Relaxed structures from a DFT study of a free-standing (101) film of 8 cation layers cut from tetragonal (P42/nmc) Hf0.5Zr0.5O2; indexed on a 3.6 × 3.6 × 5.2 Å cell, Hf and Zr in alternate planes, in-plane lattice relaxed, with areas as cut, bare

They can include metastable forms, forms that only their symmetry keeps from distorting, and reference structures, such as a clean host or a free molecule. Many lattices were held, and may come from another functional. Learned potentials proposed many of the starting structures, and made any amorphous part.

A film (16 Hf, 64 O and 16 Zr atoms), relaxed in r2SCAN+rVV10 with the lattice free:
96
Lattice="7.0371 0.0027 0 3.521 6.1226 0 0 0 37" pbc="T T F"
O 3.51 0.186 7.003
O 7.029 0.187 7.003
O 5.276 3.514 7.159
O 8.795 3.515 7.159
Zr 1.762 1.338 7.891
Zr 5.281 1.339 7.891
Hf 3.517 4.427 7.894
Hf 7.035 4.428 7.894
O 3.518 2.227 8.552
O 7.036 2.229 8.552
O 5.274 5.571 8.765
O 8.793 5.573 8.765
O 3.517 4.261 9.987
O 7.036 4.263 9.987
O 1.758 1.554 10.203
O 5.277 1.555 10.203
Zr 5.278 5.481 10.836
Zr 8.797 5.482 10.836
Hf 3.517 2.396 10.896
Hf 7.036 2.398 10.896
O 3.516 0.222 11.491
O 7.035 0.224 11.491
O 5.277 3.605 11.76
O 8.795 3.607 11.76
O 3.518 2.246 12.998
O 7.037 2.248 12.998
O 5.279 5.721 13.28
O 8.797 5.723 13.28
Zr 5.278 3.512 13.839
Zr 8.797 3.513 13.839
Hf 3.517 0.413 13.974
Hf 7.035 0.414 13.974
O 3.519 4.347 14.514
O 7.037 4.349 14.514
O 1.759 1.663 14.82
O 5.277 1.665 14.82
O 3.518 0.274 16.048
O 7.037 0.276 16.048
O 5.279 3.774 16.35
O 8.797 3.776 16.35
Zr 1.76 1.561 16.89
Zr 5.279 1.562 16.89
Hf 3.519 4.571 17.046
Hf 7.038 4.573 17.046
O 3.519 2.387 17.57
O 7.038 2.389 17.57
O 5.28 5.841 17.887
O 8.798 5.843 17.887
O 3.521 4.443 19.113
O 7.039 4.444 19.113
O 1.76 1.822 19.418
O 5.279 1.824 19.418
Zr 5.281 5.732 19.957
Zr 8.8 5.733 19.957
Hf 3.519 2.62 20.112
Hf 7.038 2.622 20.112
O 3.519 0.437 20.641
O 7.038 0.439 20.641
O 5.28 3.888 20.951
O 8.799 3.889 20.951
O 3.521 2.499 22.179
O 7.04 2.5 22.179
O 5.282 5.983 22.475
O 8.8 5.984 22.475
Zr 5.281 3.768 23.029
Zr 8.8 3.769 23.029
Hf 3.52 0.67 23.162
Hf 7.038 0.672 23.162
O 3.522 4.61 23.717
O 7.04 4.612 23.717
O 1.762 1.916 24
O 5.281 1.917 24
O 3.522 0.562 25.239
O 7.041 0.563 25.239
O 5.282 3.984 25.505
O 8.801 3.985 25.505
Zr 1.763 1.779 26.108
Zr 5.282 1.78 26.108
Hf 3.522 4.827 26.17
Hf 7.041 4.828 26.17
O 3.522 2.656 26.802
O 7.04 2.658 26.802
O 5.284 6.023 27.018
O 8.803 6.024 27.018
O 3.527 4.726 28.238
O 7.045 4.727 28.238
O 1.763 1.97 28.427
O 5.281 1.972 28.427
Hf 3.52 2.837 29.077
Hf 7.038 2.839 29.077
Zr 5.285 5.865 29.133
Zr 8.804 5.867 29.133
O 3.523 0.712 29.847
O 7.041 0.714 29.847
O 5.288 3.967 29.997
O 8.807 3.968 29.997
